Relaxed surfaces of HoRh4Si2 (Pnma)

Miller indices refer to the conventional cell with roughly a = 11.3 Å, b = 4.1 Å, c = 9.1 Å. A slab's termination, or an adsorbate's site, needn't be the most stable one. Unless it was free, the lattice is the bulk crystal's, which may come from another functional.

A (410) slab (16 Ho, 64 Rh and 32 Si atoms), relaxed in RPBE:
112
Lattice="9.1301 0 0 0 20.0638 0 0 0 23.7426" pbc="T T F"
Si 0.99 4.766 7.846
Si 3.575 14.798 7.846
Rh 1.597 2.412 7.908
Rh 2.968 12.444 7.908
Rh 1.213 7.212 7.986
Rh 3.352 17.244 7.986
Ho 3.409 0.236 8.227
Rh 4.453 9.953 8.195
Ho 1.156 10.268 8.227
Rh 0.112 19.985 8.195
Ho 7.697 2.672 8.43
Rh 6.005 7.435 8.437
Ho 5.998 12.704 8.43
Rh 7.69 17.467 8.437
Rh 3.191 5.16 8.541
Si 3.562 7.682 8.517
Rh 1.374 15.192 8.541
Si 1.003 17.714 8.517
Rh 6.278 0.201 8.58
Si 5.688 5.072 8.591
Rh 7.417 10.233 8.58
Si 8.008 15.104 8.591
Rh 4.622 2.863 8.801
Rh 9.074 12.895 8.801
Rh 8.106 5.444 8.87
Si 8.288 8.025 8.922
Rh 5.59 15.476 8.87
Si 5.407 18.056 8.922
Si 0.888 1.298 9.953
Si 3.677 11.329 9.953
Rh 1.162 3.799 10.148
Rh 3.403 13.831 10.148
Rh 2.708 9.038 10.297
Rh 1.858 19.07 10.297
Si 5.666 1.614 10.553
Ho 1.354 6.635 10.604
Rh 4.486 6.563 10.589
Si 8.029 11.646 10.553
Rh 0.079 16.595 10.589
Ho 3.211 16.667 10.604
Ho 5.87 9.352 10.674
Ho 7.825 19.384 10.674
Rh 6.158 4.13 10.752
Si 3.532 4.197 10.811
Si 1.033 14.229 10.811
Rh 7.537 14.162 10.752
Rh 3.031 1.688 10.921
Rh 9.059 9.374 10.884
Rh 1.534 11.719 10.921
Rh 4.636 19.406 10.884
Rh 7.408 6.964 10.999
Rh 6.287 16.996 10.999
Rh 8.148 2.149 11.262
Si 8.355 4.644 11.316
Rh 5.547 12.181 11.262
Si 5.341 14.676 11.316
Si 3.79 7.924 12.426
Si 0.776 17.956 12.426
Rh 0.982 0.388 12.481
Rh 3.583 10.419 12.481
Rh 2.843 5.604 12.743
Rh 1.722 15.636 12.743
Rh 6.099 0.849 12.822
Rh 7.596 10.881 12.822
Rh 4.494 3.195 12.858
Si 8.097 8.371 12.931
Rh 0.071 13.227 12.858
Si 5.598 18.403 12.931
Rh 1.593 8.438 12.991
Rh 2.972 18.47 12.991
Ho 1.305 3.216 13.068
Ho 5.919 5.934 13.139
Ho 3.26 13.248 13.068
Ho 7.776 15.966 13.139
Si 3.464 0.922 13.19
Rh 9.051 6.005 13.154
Si 1.101 10.954 13.19
Rh 4.644 16.037 13.154
Rh 7.273 3.53 13.445
Rh 6.423 13.562 13.445
Rh 5.727 8.77 13.594
Rh 7.968 18.802 13.594
Si 8.242 1.239 13.79
Si 5.453 11.271 13.79
Si 3.723 4.544 14.821
Si 0.842 14.576 14.821
Rh 3.54 7.124 14.873
Rh 0.056 9.705 14.941
Rh 1.025 17.156 14.873
Rh 4.509 19.737 14.941
Rh 2.852 2.335 15.162
Si 8.127 4.886 15.226
Rh 7.756 7.408 15.202
Si 1.123 7.496 15.152
Rh 1.713 12.367 15.162
Si 5.568 14.918 15.226
Rh 5.939 17.44 15.202
Si 3.443 17.528 15.152
Rh 1.44 5.133 15.305
Ho 3.132 9.896 15.313
Rh 3.125 15.165 15.305
Ho 1.433 19.928 15.313
Ho 5.721 2.3 15.515
Rh 9.018 2.615 15.548
Ho 7.974 12.332 15.515
Rh 4.677 12.647 15.548
Rh 7.534 0.124 15.834
Rh 5.778 5.357 15.756
Rh 6.162 10.156 15.834
Rh 7.917 15.389 15.756
Si 5.555 7.802 15.897
Si 8.14 17.834 15.897

A (410) slab with N added as an adsorbate (16 Ho, 1 N, 64 Rh and 32 Si atoms), relaxed in RPBE with the first 62 atoms held:
113
Lattice="9.1301 0 0 0 20.0638 0 0 0 23.7426" pbc="T T F"
Si 0.99 4.766 6.596
Si 3.575 14.798 6.596
Rh 1.597 2.412 6.658
Rh 1.213 7.212 6.736
Rh 2.968 12.444 6.658
Rh 3.352 17.244 6.736
Rh 4.453 9.953 6.945
Rh 0.112 19.985 6.945
Ho 3.409 0.236 6.977
Ho 1.156 10.268 6.977
Ho 7.697 2.672 7.18
Rh 6.005 7.435 7.187
Ho 5.998 12.704 7.18
Rh 7.69 17.467 7.187
Rh 6.278 0.201 7.33
Si 5.688 5.072 7.341
Rh 3.191 5.16 7.291
Si 3.562 7.682 7.267
Rh 7.417 10.233 7.33
Si 8.008 15.104 7.341
Rh 1.374 15.192 7.291
Si 1.003 17.714 7.267
Rh 4.622 2.863 7.551
Rh 8.106 5.444 7.62
Rh 9.074 12.895 7.551
Rh 5.59 15.476 7.62
Si 8.288 8.025 7.672
Si 5.407 18.056 7.672
Si 0.888 1.298 8.703
Si 3.677 11.329 8.703
Rh 1.162 3.799 8.898
Rh 3.403 13.831 8.898
Rh 2.708 9.038 9.047
Rh 1.858 19.07 9.047
Si 5.666 1.614 9.303
Rh 4.486 6.563 9.339
Si 8.029 11.646 9.303
Rh 0.079 16.595 9.339
Ho 1.354 6.635 9.354
Ho 5.87 9.352 9.424
Ho 3.211 16.667 9.354
Ho 7.825 19.384 9.424
Rh 6.158 4.13 9.502
Rh 7.537 14.162 9.502
Si 3.532 4.197 9.561
Rh 9.059 9.374 9.634
Si 1.033 14.229 9.561
Rh 4.636 19.406 9.634
Rh 3.031 1.688 9.671
Rh 7.408 6.964 9.749
Rh 1.534 11.719 9.671
Rh 6.287 16.996 9.749
Rh 8.148 2.149 10.012
Rh 5.547 12.181 10.012
Si 8.355 4.644 10.066
Si 5.341 14.676 10.066
Rh 0.982 0.388 11.231
Si 3.79 7.924 11.176
Rh 3.583 10.419 11.231
Si 0.776 17.956 11.176
Rh 2.843 5.604 11.493
Rh 1.722 15.636 11.493
Rh 6.098 0.837 11.587
Rh 4.501 3.182 11.624
Rh 7.596 10.88 11.57
Rh 0.073 13.226 11.609
Rh 1.591 8.439 11.738
Si 8.093 8.374 11.681
Si 5.584 18.404 11.679
Rh 2.967 18.471 11.742
Ho 1.322 3.223 11.809
Ho 3.259 13.252 11.817
Ho 5.92 5.943 11.888
Rh 9.042 6.007 11.904
Si 1.103 10.956 11.938
Rh 4.631 16.03 11.896
Ho 7.773 15.957 11.884
Si 3.432 0.925 11.962
Rh 7.294 3.533 12.195
Rh 6.424 13.558 12.2
Rh 5.724 8.78 12.349
Rh 7.979 18.779 12.309
Si 5.451 11.276 12.539
Si 8.237 1.233 12.554
Si 3.74 4.558 13.553
Rh 3.539 7.133 13.615
Si 0.833 14.571 13.576
Rh 1.006 17.111 13.623
Rh 0.061 9.717 13.693
Rh 4.482 19.767 13.709
Si 1.123 7.515 13.906
Rh 1.719 12.373 13.913
Si 3.425 17.548 13.905
Rh 5.916 17.453 13.931
Rh 2.946 2.354 13.999
Si 8.108 4.936 13.964
Rh 7.752 7.432 13.957
Si 5.547 14.916 13.966
Rh 1.443 5.172 14.06
Ho 3.128 9.902 14.067
Rh 3.12 15.175 14.061
Ho 1.341 19.865 14.164
Ho 5.831 2.373 14.319
Ho 7.98 12.319 14.267
Rh 4.667 12.648 14.299
Rh 8.973 2.646 14.365
Rh 7.301 0.017 14.498
Rh 5.769 5.402 14.517
Rh 7.884 15.37 14.501
Rh 6.14 10.178 14.594
Si 8.122 17.803 14.647
Si 5.545 7.829 14.655
N 1.426 1.846 15.046

A (410) slab with N added as an adsorbate (16 Ho, 1 N, 64 Rh and 32 Si atoms), relaxed in RPBE with the first 62 atoms held:
113
Lattice="9.1301 0 0 0 20.0638 0 0 0 23.7426" pbc="T T F"
Si 0.99 4.766 6.596
Si 3.575 14.798 6.596
Rh 1.597 2.412 6.658
Rh 1.213 7.212 6.736
Rh 2.968 12.444 6.658
Rh 3.352 17.244 6.736
Rh 4.453 9.953 6.945
Rh 0.112 19.985 6.945
Ho 3.409 0.236 6.977
Ho 1.156 10.268 6.977
Ho 7.697 2.672 7.18
Rh 6.005 7.435 7.187
Ho 5.998 12.704 7.18
Rh 7.69 17.467 7.187
Rh 6.278 0.201 7.33
Si 5.688 5.072 7.341
Rh 3.191 5.16 7.291
Si 3.562 7.682 7.267
Rh 7.417 10.233 7.33
Si 8.008 15.104 7.341
Rh 1.374 15.192 7.291
Si 1.003 17.714 7.267
Rh 4.622 2.863 7.551
Rh 8.106 5.444 7.62
Rh 9.074 12.895 7.551
Rh 5.59 15.476 7.62
Si 8.288 8.025 7.672
Si 5.407 18.056 7.672
Si 0.888 1.298 8.703
Si 3.677 11.329 8.703
Rh 1.162 3.799 8.898
Rh 3.403 13.831 8.898
Rh 2.708 9.038 9.047
Rh 1.858 19.07 9.047
Si 5.666 1.614 9.303
Rh 4.486 6.563 9.339
Si 8.029 11.646 9.303
Rh 0.079 16.595 9.339
Ho 1.354 6.635 9.354
Ho 5.87 9.352 9.424
Ho 3.211 16.667 9.354
Ho 7.825 19.384 9.424
Rh 6.158 4.13 9.502
Rh 7.537 14.162 9.502
Si 3.532 4.197 9.561
Rh 9.059 9.374 9.634
Si 1.033 14.229 9.561
Rh 4.636 19.406 9.634
Rh 3.031 1.688 9.671
Rh 7.408 6.964 9.749
Rh 1.534 11.719 9.671
Rh 6.287 16.996 9.749
Rh 8.148 2.149 10.012
Rh 5.547 12.181 10.012
Si 8.355 4.644 10.066
Si 5.341 14.676 10.066
Rh 0.982 0.388 11.231
Si 3.79 7.924 11.176
Rh 3.583 10.419 11.231
Si 0.776 17.956 11.176
Rh 2.843 5.604 11.493
Rh 1.722 15.636 11.493
Rh 6.101 0.849 11.571
Rh 4.49 3.197 11.611
Rh 7.609 10.873 11.597
Rh 0.075 13.221 11.606
Rh 1.595 8.45 11.749
Si 8.089 8.374 11.7
Si 5.606 18.405 11.682
Rh 2.975 18.473 11.738
Ho 1.307 3.226 11.821
Ho 3.261 13.258 11.807
Si 3.464 0.926 11.941
Ho 5.914 5.935 11.887
Rh 9.061 6.003 11.886
Rh 4.653 16.045 11.906
Ho 7.79 15.971 11.889
Si 1.162 10.938 11.956
Rh 7.272 3.529 12.19
Rh 6.433 13.576 12.175
Rh 5.695 8.752 12.327
Rh 7.975 18.809 12.348
Si 8.246 1.244 12.539
Si 5.464 11.279 12.522
Si 3.697 4.562 13.573
Rh 3.51 7.114 13.589
Si 0.864 14.558 13.564
Rh 1.042 17.162 13.622
Rh 0.067 9.743 13.697
Rh 4.515 19.741 13.691
Rh 2.845 2.345 13.914
Rh 7.732 7.395 13.949
Si 1.119 7.554 13.913
Rh 1.733 12.339 13.896
Si 3.455 17.531 13.898
Si 8.112 4.896 13.966
Si 5.603 14.942 13.971
Rh 5.955 17.448 13.955
Rh 1.407 5.171 14.066
Rh 3.136 15.168 14.051
Ho 1.44 19.931 14.062
Rh 4.68 12.697 14.25
Ho 5.713 2.309 14.261
Rh 9.011 2.623 14.299
Ho 3.298 9.887 14.341
Ho 7.945 12.432 14.315
Rh 6.49 10.134 14.416
Rh 5.761 5.357 14.502
Rh 7.952 15.421 14.512
Rh 7.544 0.138 14.589
Si 8.158 17.856 14.651
Si 5.491 7.759 14.774
N 5.097 9.259 15.576

A (001) slab (8 Ho, 32 Rh and 16 Si atoms), relaxed in r2SCAN:
56
Lattice="4.0828 0 0 0 11.1675 0 0 0 32.1618" pbc="T T F"
Rh 1.021 8.481 7.727
Rh 3.062 5.084 7.993
Ho 3.062 2.19 8.078
Rh 1.021 0.005 8.32
Si 3.062 9.687 8.252
Si 1.021 6.271 8.489
Rh 1.021 3.785 9.434
Rh 3.062 7.467 9.379
Si 1.021 1.478 10.111
Rh 3.062 11.145 10.301
Si 3.062 4.916 10.361
Ho 1.021 9.201 10.537
Rh 1.021 6.21 10.931
Rh 3.062 2.549 10.995
Rh 3.062 8.15 12.162
Rh 1.021 0.628 12.259
Ho 1.021 3.583 12.515
Si 3.062 10.488 12.732
Rh 3.062 5.553 12.81
Si 1.021 7.128 13.062
Rh 1.021 9.425 13.758
Rh 3.062 1.705 13.89
Si 3.062 4.035 14.63
Si 1.021 0.626 14.871
Rh 1.021 5.576 14.869
Ho 3.062 7.515 15.177
Rh 3.062 10.48 15.382
Rh 1.021 2.981 15.49
Rh 1.021 8.565 16.672
Rh 3.062 4.896 16.78
Ho 3.062 1.931 16.985
Si 1.021 6.21 17.291
Rh 1.021 11.16 17.292
Si 3.062 9.619 17.532
Rh 3.062 7.289 18.272
Rh 1.021 3.841 18.404
Si 1.021 1.544 19.099
Si 3.062 4.904 19.43
Rh 3.062 11.137 19.351
Ho 1.021 9.167 19.647
Rh 1.021 6.212 19.903
Rh 3.062 2.566 19.999
Rh 1.021 0.626 21.23
Rh 3.062 8.133 21.166
Ho 1.021 3.618 21.625
Si 3.062 10.5 21.8
Rh 3.062 5.561 21.861
Si 1.021 7.062 22.051
Rh 1.021 9.368 22.728
Rh 3.062 1.883 22.783
Si 1.021 0.688 23.672
Rh 1.021 5.589 23.842
Si 3.062 4.104 23.909
Ho 3.062 7.774 24.084
Rh 3.062 10.668 24.169
Rh 1.021 2.897 24.435

A (001) slab (8 Ho, 32 Rh and 16 Si atoms), relaxed in r2SCAN:
56
Lattice="4.0828 0 0 0 11.1675 0 0 0 33.2305" pbc="T T F"
Rh 1.021 3.704 7.956
Si 1.021 1.404 8.418
Si 3.062 4.849 8.656
Rh 3.062 11.043 8.827
Ho 1.021 9.226 8.894
Rh 1.021 6.195 9.177
Rh 3.062 2.408 9.314
Rh 3.062 8.169 10.402
Rh 1.021 0.581 10.625
Ho 1.021 3.572 10.764
Rh 3.062 5.58 11.082
Si 3.062 10.454 11.122
Si 1.021 7.088 11.265
Rh 1.021 9.361 12.081
Rh 3.062 1.714 12.171
Si 3.062 4.052 12.895
Rh 1.021 5.594 13.139
Si 1.021 0.654 13.167
Ho 3.062 7.533 13.428
Rh 3.062 10.497 13.678
Rh 1.021 3.01 13.772
Rh 1.021 8.586 14.953
Rh 3.062 4.919 15.051
Ho 3.062 1.965 15.277
Rh 1.021 0.008 15.582
Si 1.021 6.232 15.559
Si 3.062 9.63 15.83
Rh 3.062 7.312 16.55
Rh 1.021 3.856 16.681
Si 1.021 1.537 17.4
Rh 3.062 11.16 17.649
Si 3.062 4.935 17.671
Ho 1.021 9.202 17.953
Rh 1.021 6.249 18.179
Rh 3.062 2.581 18.278
Rh 3.062 8.158 19.458
Rh 1.021 0.67 19.553
Ho 1.021 3.635 19.802
Rh 3.062 5.574 20.091
Si 3.062 10.514 20.064
Si 1.021 7.115 20.335
Rh 3.062 1.806 21.149
Rh 1.021 9.453 21.06
Si 3.062 4.08 21.966
Si 1.021 0.713 22.109
Rh 1.021 5.587 22.148
Ho 3.062 7.595 22.466
Rh 3.062 10.587 22.605
Rh 1.021 2.998 22.829
Rh 1.021 8.76 23.916
Rh 3.062 4.972 24.054
Ho 3.062 1.941 24.336
Rh 1.021 0.125 24.404
Si 1.021 6.319 24.574
Si 3.062 9.763 24.812
Rh 3.062 7.464 25.275

A (410) slab (20 Ho, 80 Rh and 40 Si atoms), relaxed in r2SCAN:
140
Lattice="9.0073 0 0 0 19.7843 0 0 0 25.9242" pbc="T T F"
Si 3.519 1.587 7.814
Si 0.985 11.479 7.814
Rh 1.699 9.177 7.931
Rh 2.804 19.069 7.931
Rh 3.272 4.001 8.041
Rh 1.231 13.894 8.041
Rh 0.041 6.669 8.202
Ho 3.418 6.987 8.187
Rh 4.463 16.561 8.202
Ho 1.086 16.879 8.187
Ho 7.59 9.403 8.358
Ho 5.921 19.296 8.358
Rh 1.341 1.939 8.514
Rh 7.545 4.225 8.458
Si 0.941 4.426 8.489
Rh 3.163 11.831 8.514
Rh 5.966 14.117 8.458
Si 3.563 14.318 8.489
Si 7.877 1.882 8.561
Si 5.634 11.774 8.561
Rh 6.228 6.952 8.66
Rh 7.283 16.844 8.66
Rh 4.602 9.581 8.769
Rh 8.909 19.473 8.769
Rh 5.49 2.255 8.863
Si 5.304 4.79 8.95
Rh 8.021 12.147 8.863
Si 8.207 14.682 8.95
Si 0.876 8.011 9.866
Si 3.627 17.903 9.866
Rh 3.379 0.619 10.086
Rh 1.125 10.511 10.086
Rh 1.857 5.748 10.207
Rh 2.646 15.64 10.207
Rh 0.047 3.324 10.548
Rh 4.457 13.216 10.548
Ho 3.136 3.405 10.615
Si 5.599 8.356 10.553
Ho 1.368 13.297 10.615
Si 7.912 18.249 10.553
Rh 7.385 0.935 10.692
Si 0.986 0.991 10.712
Ho 7.72 6.038 10.712
Rh 6.126 10.828 10.692
Si 3.518 10.884 10.712
Ho 5.791 15.931 10.712
Rh 2.99 8.404 10.754
Rh 1.513 18.296 10.754
Rh 4.544 6.107 10.929
Rh 8.967 15.999 10.929
Rh 6.161 3.723 11.001
Rh 7.35 13.615 11.001
Rh 8.03 8.813 11.129
Rh 5.481 18.705 11.129
Si 5.233 1.483 11.285
Si 8.278 11.375 11.285
Rh 1.045 7.106 12.349
Rh 3.459 16.998 12.349
Si 0.822 4.649 12.353
Si 3.682 14.541 12.353
Rh 1.645 2.335 12.654
Rh 4.461 9.83 12.705
Rh 2.859 12.227 12.654
Rh 0.043 19.722 12.705
Ho 3.145 0.024 12.838
Rh 6.039 7.522 12.815
Ho 1.358 9.916 12.838
Rh 7.472 17.414 12.815
Si 5.557 5.087 12.937
Si 7.954 14.979 12.937
Si 3.451 7.52 12.987
Si 1.053 17.412 12.987
Ho 7.649 2.691 13.086
Rh 2.968 5.085 13.11
Ho 5.862 12.584 13.086
Rh 1.536 14.978 13.11
Rh 4.546 2.777 13.219
Rh 8.965 12.669 13.219
Rh 6.149 0.38 13.27
Rh 7.362 10.272 13.27
Rh 7.962 5.501 13.575
Si 8.185 7.959 13.571
Rh 5.549 15.393 13.575
Si 5.326 17.851 13.571
Si 0.73 1.232 14.639
Si 3.774 11.124 14.639
Rh 0.977 3.794 14.795
Rh 3.526 13.687 14.795
Rh 2.846 8.885 14.923
Rh 1.657 18.777 14.923
Rh 4.463 6.5 14.995
Rh 0.04 16.392 14.995
Si 5.49 1.724 15.212
Rh 2.881 1.78 15.232
Rh 6.017 4.203 15.17
Ho 1.287 6.569 15.212
Si 8.021 11.616 15.212
Rh 1.622 11.672 15.232
Rh 7.494 14.095 15.17
Ho 3.216 16.461 15.212
Ho 5.871 9.203 15.309
Ho 7.64 19.095 15.309
Si 3.408 4.251 15.371
Rh 8.961 9.283 15.377
Si 1.096 14.143 15.371
Rh 4.55 19.175 15.377
Rh 7.15 6.86 15.717
Rh 6.361 16.752 15.717
Rh 7.883 2.096 15.838
Rh 5.628 11.988 15.838
Si 8.131 4.596 16.058
Si 5.38 14.488 16.058
Si 3.703 7.817 16.975
Si 0.8 17.709 16.975
Rh 0.986 0.46 17.061
Rh 3.517 10.353 17.061
Rh 4.405 3.026 17.155
Rh 0.098 12.918 17.155
Rh 2.78 5.655 17.265
Rh 1.724 15.547 17.265
Si 3.373 0.833 17.364
Rh 5.844 0.776 17.411
Si 8.066 8.182 17.435
Si 1.131 10.725 17.364
Rh 7.667 10.668 17.411
Si 5.445 18.074 17.435
Rh 1.462 8.382 17.466
Rh 3.042 18.275 17.466
Ho 1.418 3.204 17.567
Ho 3.086 13.096 17.567
Ho 5.59 5.62 17.738
Rh 8.966 5.939 17.723
Ho 7.921 15.512 17.738
Rh 4.545 15.831 17.723
Rh 5.735 8.606 17.883
Rh 7.776 18.498 17.883
Rh 7.308 3.431 17.993
Rh 6.203 13.323 17.993
Si 8.022 1.128 18.11
Si 5.489 11.02 18.11

A (102) slab (12 Ho, 48 Rh and 24 Si atoms), relaxed in r2SCAN:
84
Lattice="4.0828 0 0 0 24.0828 0 0 0 27.6438" pbc="T T F"
Ho 3.062 18.494 7.842
Ho 3.062 12.48 8.237
Rh 1.021 5.021 8.33
Rh 1.021 20.518 8.419
Rh 1.021 10.742 8.661
Si 3.062 21.93 8.708
Rh 1.021 23.26 8.733
Si 3.062 9.165 8.83
Rh 1.021 16.743 8.764
Rh 1.021 14.098 9.144
Si 3.062 15.426 9.057
Rh 3.062 1.73 9.177
Si 3.062 4.061 9.151
Rh 3.062 6.774 9.169
Rh 1.021 8.512 9.973
Si 1.021 18.734 9.953
Si 1.021 0.947 10.224
Rh 3.062 20.036 10.293
Rh 1.021 3.328 10.383
Si 1.021 6.116 10.389
Rh 3.062 10.73 10.577
Si 1.021 12.157 10.601
Rh 3.062 17.399 10.658
Rh 3.062 23.561 10.675
Rh 3.062 13.477 11.094
Ho 1.021 21.643 11.198
Rh 3.062 5.049 11.397
Ho 1.021 15.674 11.557
Ho 3.062 8.074 11.815
Ho 3.062 2.159 12.122
Rh 1.021 18.763 12.235
Rh 1.021 10.34 12.428
Rh 1.021 0.266 12.579
Rh 1.021 6.364 12.878
Si 3.062 11.73 13.002
Rh 1.021 13.1 13.01
Si 3.062 22.864 12.969
Si 3.062 17.691 13.124
Rh 1.021 3.709 13.235
Rh 3.062 20.48 13.196
Rh 3.062 15.306 13.414
Si 3.062 5.005 13.703
Si 1.021 8.47 13.941
Rh 1.021 22.252 14.229
Rh 3.062 9.767 14.409
Rh 1.021 17.078 14.448
Si 1.021 19.867 14.52
Rh 3.062 0.375 14.634
Si 1.021 1.746 14.642
Si 1.021 14.695 14.675
Rh 3.062 7.112 14.766
Rh 3.062 13.209 15.065
Rh 3.062 3.136 15.215
Rh 3.062 18.796 15.408
Ho 1.021 11.316 15.521
Ho 1.021 5.401 15.828
Ho 3.062 21.884 16.087
Rh 1.021 8.426 16.247
Ho 3.062 15.915 16.446
Rh 1.021 -0.002 16.55
Si 3.062 1.318 17.043
Rh 1.021 13.997 16.969
Rh 1.021 20.16 16.985
Rh 1.021 2.746 17.067
Si 3.062 7.36 17.254
Rh 3.062 10.147 17.26
Si 3.062 12.529 17.42
Rh 1.021 17.522 17.351
Rh 3.062 4.963 17.671
Si 3.062 18.824 17.691
Rh 1.021 6.701 18.475
Si 1.021 9.414 18.492
Rh 1.021 11.746 18.467
Rh 3.062 23.46 18.499
Si 1.021 22.133 18.586
Si 1.021 4.311 18.814
Rh 3.062 14.298 18.911
Si 1.021 15.628 18.935
Rh 3.062 20.815 18.879
Rh 3.062 2.734 18.983
Rh 3.062 17.04 19.224
Rh 3.062 8.455 19.314
Ho 1.021 0.996 19.406
Ho 1.021 19.065 19.802

A (010) slab (12 Ho, 48 Rh and 24 Si atoms), relaxed in r2SCAN:
84
Lattice="9.0073 0 0 0 11.1675 0 0 0 25.547" pbc="T T F"
Ho 1.543 1.754 7.437
Ho 2.961 7.338 7.437
Rh 7.866 2.791 7.599
Rh 5.645 8.374 7.599
Rh 7.914 0.034 7.729
Si 3.716 4.098 7.652
Rh 5.597 5.618 7.729
Si 0.788 9.681 7.652
Rh 4.462 1.763 7.793
Si 8.003 5.123 7.788
Rh 0.042 7.347 7.793
Si 5.508 10.706 7.788
Rh 1.45 4.752 7.879
Rh 3.054 10.336 7.879
Si 8.26 1.561 9.589
Ho 5.912 3.583 9.585
Si 5.251 7.145 9.589
Ho 7.599 9.167 9.585
Rh 1.095 0.058 9.663
Si 3.491 0.713 9.739
Rh 2.749 3.007 9.657
Rh 3.408 5.642 9.663
Si 1.013 6.297 9.739
Rh 1.755 8.591 9.657
Rh 6.096 0.64 9.857
Rh 8.98 3.87 9.872
Rh 7.415 6.224 9.857
Rh 4.531 9.454 9.872
Rh 4.418 1.78 11.741
Rh 7.339 2.517 11.744
Si 3.693 4.056 11.689
Rh 5.493 5.553 11.723
Rh 0.086 7.363 11.741
Rh 6.172 8.1 11.744
Si 0.811 9.639 11.689
Rh 8.018 11.136 11.723
Ho 1.309 1.961 11.794
Rh 1.567 4.948 11.819
Si 7.932 4.87 11.799
Ho 3.195 7.545 11.794
Rh 2.937 10.532 11.819
Si 5.579 10.454 11.799
Rh 6.07 0.635 13.728
Si 3.428 0.714 13.748
Rh 7.441 6.219 13.728
Si 1.075 6.298 13.748
Rh 0.989 0.031 13.824
Rh 2.835 3.067 13.803
Ho 5.812 3.622 13.753
Rh 8.922 3.804 13.806
Rh 3.515 5.615 13.824
Rh 1.668 8.651 13.803
Ho 7.698 9.206 13.753
Rh 4.589 9.388 13.806
Si 8.196 1.528 13.858
Si 5.315 7.112 13.858
Rh 4.477 1.714 15.675
Rh 1.592 4.944 15.69
Rh 0.027 7.298 15.675
Rh 2.912 10.527 15.69
Si 7.994 4.871 15.808
Si 5.517 10.455 15.808
Rh 7.252 2.577 15.89
Rh 5.599 5.525 15.884
Rh 6.259 8.161 15.89
Rh 7.912 11.109 15.884
Ho 1.408 2.001 15.962
Si 3.757 4.022 15.958
Ho 3.095 7.585 15.962
Si 0.747 9.606 15.958
Rh 5.954 0.832 17.668
Rh 7.557 6.415 17.668
Si 3.499 0.461 17.759
Rh 8.966 3.82 17.754
Rh 3.41 5.549 17.818
Si 1.004 6.045 17.759
Rh 4.545 9.404 17.754
Rh 1.093 11.133 17.818
Si 8.22 1.486 17.895
Rh 3.362 2.793 17.947
Si 5.291 7.07 17.895
Rh 1.141 8.377 17.947
Ho 6.046 3.83 18.11
Ho 7.465 9.413 18.11

A (210) slab (16 Ho, 64 Rh and 32 Si atoms), relaxed in r2SCAN:
112
Lattice="9.0073 0 0 0 13.8343 0 0 0 28.1232" pbc="T T F"
Ho 3.512 5.776 7.894
Ho 0.992 12.693 7.894
Rh 0.145 5.441 7.956
Rh 4.358 12.359 7.956
Rh 6.32 5.796 8.192
Rh 7.191 12.713 8.192
Rh 3.321 2.867 8.526
Rh 1.183 9.784 8.526
Si 1.006 3.418 8.813
Si 3.498 10.335 8.813
Rh 7.673 2.961 8.89
Rh 5.838 9.879 8.89
Si 3.551 0.437 8.976
Si 0.953 7.354 8.976
Si 5.448 3.831 9.08
Si 8.063 10.748 9.08
Si 7.829 0.719 9.499
Si 5.682 7.636 9.499
Rh 1.339 1.042 9.587
Rh 3.164 7.959 9.587
Rh 5.508 1.425 9.828
Rh 8.003 8.342 9.828
Rh 1.951 5.209 10.042
Rh 2.553 12.126 10.042
Ho 7.79 5.565 10.376
Ho 5.721 12.482 10.376
Rh 4.609 5.73 10.561
Rh 8.902 12.647 10.561
Rh 0.116 2.985 11.147
Ho 3.228 3.077 11.144
Rh 4.388 9.902 11.147
Ho 1.276 9.994 11.144
Rh 6.198 3.488 11.414
Rh 7.313 10.405 11.414
Rh 3.429 0.262 11.559
Rh 1.075 7.18 11.559
Si 1.027 0.837 12.032
Rh 7.474 0.768 11.95
Rh 6.037 7.685 11.95
Si 3.477 7.754 12.032
Si 5.314 1.466 12.407
Si 0.871 4.806 12.387
Si 8.197 8.383 12.407
Si 3.632 11.723 12.387
Si 5.59 5.405 12.807
Si 7.921 12.322 12.807
Rh 3.008 5.483 12.884
Rh 1.496 12.4 12.884
Rh 7.978 5.979 13.209
Rh 5.533 12.896 13.209
Rh 1.719 2.73 13.435
Rh 2.785 9.647 13.435
Ho 7.698 3.211 13.737
Ho 5.813 10.128 13.737
Rh 4.581 3.347 13.829
Rh 8.93 10.264 13.829
Rh 0.077 0.536 14.294
Rh 4.426 7.453 14.294
Ho 3.195 0.672 14.386
Ho 1.309 7.589 14.386
Rh 6.222 1.153 14.688
Rh 7.289 8.07 14.688
Rh 1.029 4.821 14.914
Rh 3.475 11.738 14.914
Rh 6 5.317 15.239
Rh 7.511 12.234 15.239
Si 3.417 5.395 15.317
Si 1.087 12.312 15.317
Si 0.81 2.417 15.716
Si 8.136 5.994 15.736
Si 3.693 9.334 15.716
Si 5.375 12.911 15.736
Si 5.531 3.045 16.091
Si 7.98 9.963 16.091
Rh 2.97 3.115 16.173
Rh 1.533 10.032 16.173
Rh 7.933 3.62 16.565
Rh 5.578 10.537 16.565
Rh 1.695 0.394 16.71
Rh 2.809 7.312 16.71
Ho 7.732 0.806 16.98
Rh 4.619 0.898 16.976
Ho 5.779 7.723 16.98
Rh 8.892 7.815 16.976
Rh 4.398 5.07 17.562
Rh 0.106 11.987 17.562
Ho 1.217 5.235 17.747
Ho 3.286 12.152 17.747
Rh 7.057 5.591 18.081
Rh 6.454 12.508 18.081
Rh 1.005 2.458 18.295
Rh 3.499 9.375 18.295
Rh 5.843 2.841 18.536
Rh 7.668 9.758 18.536
Si 3.325 3.164 18.624
Si 1.179 10.081 18.624
Si 0.944 0.052 19.043
Si 3.559 6.969 19.043
Si 8.054 3.446 19.147
Si 5.457 10.363 19.147
Rh 3.169 0.921 19.233
Rh 1.335 7.839 19.233
Si 5.509 0.465 19.31
Si 8.002 7.382 19.31
Rh 7.825 1.016 19.597
Rh 5.686 7.933 19.597
Rh 2.687 5.004 19.932
Rh 1.816 11.921 19.932
Ho 5.495 5.024 20.23
Rh 8.862 5.358 20.167
Ho 8.016 11.941 20.23
Rh 4.649 12.276 20.167
